Relaxed structures: Ti2Co7

Films of Ti2Co7 with (001) faces were cut to different thicknesses. Each has the bulk's composition, and bare surfaces. The in-plane lattice was held at the bulk's, and all atoms relaxed.

The (001) surface of Ti2Co7 (Fmmm), 5.8 Å film, spin-polarized, relaxed in PBEsol (doubtful):
9
Lattice="4.6111 0.001 0 -2.0858 3.8572 0 0 0 17.0891" pbc="T T F"
Co 2.369 1.281 6.531
Co 0.156 2.577 6.531
Ti 0 0 7.1
Co 2.306 0 8.545
Co -1.043 1.929 8.545
Co 1.263 1.929 8.545
Ti 0 0 9.989
Co 2.369 1.281 10.558
Co 0.156 2.577 10.558

The (001) surface of Ti2Co7 (Fmmm), 5.8 Å film, spin-polarized, relaxed in r2SCAN (doubtful):
9
Lattice="4.6982 0.0149 0 -2.1135 3.9085 0 0 0 17.0891" pbc="T T F"
Co 2.402 1.299 6.554
Co 0.183 2.625 6.554
Ti 0 0 6.986
Co 2.349 0.007 8.545
Co -1.057 1.954 8.545
Co 1.292 1.962 8.545
Ti 0 0 10.103
Co 2.402 1.299 10.535
Co 0.183 2.625 10.535

The (001) surface of Ti2Co7 (Fmmm), 11.6 Å film, spin-polarized, relaxed in PBEsol:
18
Lattice="4.6111 0.001 0 -2.0858 3.8572 0 0 0 22.8801" pbc="T T F"
Co 2.319 1.254 6.545
Co 0.207 2.604 6.545
Ti 0 0 7.105
Co -1.043 1.929 8.459
Co 2.306 0 8.567
Co 1.263 1.929 8.567
Ti 0 0 10.077
Co 2.449 1.324 10.597
Co 0.077 2.534 10.597
Co 1.119 0.605 12.283
Co 1.406 3.253 12.283
Ti -1.043 1.929 12.803
Co 2.306 0 14.313
Co 1.263 1.929 14.313
Co 0 0 14.421
Ti -1.043 1.929 15.775
Co 1.249 0.676 16.335
Co 1.276 3.182 16.335

The (001) surface of Ti2Co7 (Fmmm), 11.6 Å film, spin-polarized, relaxed in r2SCAN (doubtful):
18
Lattice="4.6982 0.0149 0 -2.1135 3.9085 0 0 0 22.8801" pbc="T T F"
Co 2.407 1.301 6.513
Co 0.178 2.622 6.513
Ti 0 0 6.999
Co 2.349 0.007 8.479
Co -1.057 1.954 8.478
Co 1.292 1.962 8.479
Ti 0 0 10.147
Co 2.468 1.335 10.565
Co 0.117 2.589 10.565
Co 1.173 0.634 12.315
Co 1.411 3.289 12.315
Ti -1.057 1.954 12.733
Co 0 0 14.402
Co 2.349 0.007 14.401
Co 1.292 1.962 14.401
Ti -1.057 1.954 15.881
Co 1.235 0.668 16.367
Co 1.35 3.256 16.367

The (001) surface of Ti2Co7 (Fmmm), 17.4 Å film, spin-polarized, relaxed in PBEsol:
27
Lattice="4.6111 0.001 0 -2.0858 3.8572 0 0 0 28.6711" pbc="T T F"
Co 2.313 1.251 6.549
Co 0.212 2.607 6.549
Ti 0 0 7.112
Co -1.043 1.929 8.459
Co 2.306 0 8.573
Co 1.263 1.929 8.573
Ti 0 0 10.09
Co 2.455 1.328 10.594
Co 0.07 2.531 10.594
Co 1.138 0.616 12.288
Co 1.387 3.243 12.288
Ti -1.043 1.929 12.826
Co 0 0 14.336
Co 2.306 0 14.336
Co 1.263 1.929 14.336
Ti -1.043 1.929 15.845
Co 1.138 0.616 16.383
Co 1.387 3.243 16.383
Co 2.455 1.328 18.077
Co 0.07 2.531 18.077
Ti 0 0 18.581
Co 2.306 0 20.098
Co 1.263 1.929 20.098
Co -1.043 1.929 20.212
Ti 0 0 21.559
Co 2.313 1.251 22.122
Co 0.212 2.607 22.122

The (001) surface of Ti2Co7 (Fmmm), 17.4 Å film, spin-polarized, relaxed in r2SCAN (doubtful):
27
Lattice="4.6982 0.0149 0 -2.1135 3.9085 0 0 0 28.6711" pbc="T T F"
Co 2.406 1.301 6.464
Co 0.179 2.622 6.464
Ti 0 0 6.959
Co 2.349 0.007 8.43
Co -1.057 1.954 8.441
Co 1.292 1.962 8.43
Ti 0 0 10.091
Co 2.465 1.333 10.532
Co 0.119 2.59 10.532
Co 1.17 0.632 12.279
Co 1.415 3.291 12.279
Ti -1.057 1.954 12.714
Co 0 0 14.336
Co 2.349 0.007 14.336
Co 1.292 1.962 14.336
Ti -1.057 1.954 15.957
Co 1.17 0.632 16.392
Co 1.415 3.291 16.392
Co 2.465 1.333 18.14
Co 0.119 2.59 18.14
Ti 0 0 18.58
Co 2.349 0.007 20.241
Co -1.057 1.954 20.23
Co 1.292 1.962 20.241
Ti 0 0 21.712
Co 2.406 1.301 22.207
Co 0.179 2.622 22.207
